Relaxed point defects in InGa2AlO6 (C2/c)

Each is one defect in a periodic cell, named by the atoms that it adds and removes. Nearby atoms may have rearranged, and its site needn't be the most stable one. Unless it was free, the lattice is the bulk crystal's, which may come from another functional.

One interstitial Na atom (Al8Ga16In8NaO48, charge +1), loosely relaxed in r2SCAN:
81
Lattice="-8.6807 0 -5.201 0.7476 -8.9911 -5.1961 -0.7476 -8.9911 5.1961" pbc="T T T"
O -7.327 -11.388 -7.423
O -7.35 -8.082 -7.105
O -7.179 -5.313 -7.137
Ga -5.52 -8.061 -6.746
Al -8.458 -15.56 -6.515
Al -3.916 -10.87 -6.503
In -8.477 -9.878 -6.533
Al -8.489 -6.564 -6.507
Ga -6.786 -12.715 -6.306
Ga -2.067 -8.144 -6.274
Ga -6.729 -3.705 -6.276
O -4.935 -12.543 -5.963
O -5.236 -9.699 -5.921
O -4.908 -6.799 -5.594
O -7.759 -15.667 -4.809
O -7.731 -6.675 -4.807
O -3.369 -10.888 -4.71
O -7.446 -12.743 -4.551
O -7.676 -9.963 -4.492
O -2.805 -8.119 -4.546
O -2.954 -5.39 -4.471
O -7.444 -3.767 -4.544
O -7.69 -0.963 -4.473
Ga -5.833 -9.78 -4.145
In -4.442 -12.609 -3.869
Al -8.802 -11.52 -3.947
In -8.812 -8.229 -3.911
In 0.525 -8.207 -3.915
Al -4.145 -6.932 -3.895
In -4.106 -3.629 -3.863
Al -8.73 -2.569 -3.922
Ga -7.206 -14.378 -3.665
Ga -7.109 -5.39 -3.681
Ga -2.527 -9.684 -3.596
O -0.68 -9.991 -3.365
O -5.493 -17.176 -3.255
O -5.358 -14.438 -3.304
O -0.637 -12.831 -3.262
O -5.463 -8.172 -3.268
O -5.281 -5.4 -3.303
O -0.574 -6.665 -3.01
O -5.267 -2.115 -3.004
O -5.392 -11.058 -2.912
O -3.384 -15.831 -2.209
O -8.121 -11.434 -2.222
O -3.375 -6.861 -2.193
O -7.888 -5.344 -1.965
O -3.329 -12.527 -1.949
O -3.233 -9.732 -1.89
O -8.024 -8.113 -1.872
O -3.225 -0.776 -1.905
O -3.214 -3.585 -1.843
Ga -1.309 -3.783 -1.695
Ga -1.493 -12.695 -1.578
Ga -6.182 -8.14 -1.526
In -4.467 -14.303 -1.293
Al -4.529 -10.966 -1.266
In -9.194 -9.877 -1.323
In -4.456 -5.318 -1.287
Ga -2.825 -8.138 -1.018
O -0.976 -17.128 -0.734
O -1.131 -14.333 -0.732
O -5.651 -12.557 -0.721
O -0.979 -8.115 -0.724
O -1.128 -5.344 -0.662
O -5.834 -9.737 -0.623
O -0.877 -11.421 -0.439
O -5.613 -6.826 -0.389
O -0.827 -2.489 -0.446
Na -2.628 -3.219 0.325
O -3.747 -11.103 0.411
O -3.556 -8.169 0.706
O -3.691 -5.289 0.752
Ga -1.859 -14.406 0.983
Ga -6.601 -9.797 1.072
Ga -1.835 -5.496 1.09
Al -4.919 -6.978 1.317
Ga -3.193 -9.807 1.565
O -1.413 -12.79 1.805
O -1.354 -9.967 1.875
O -1.304 -6.772 2.216
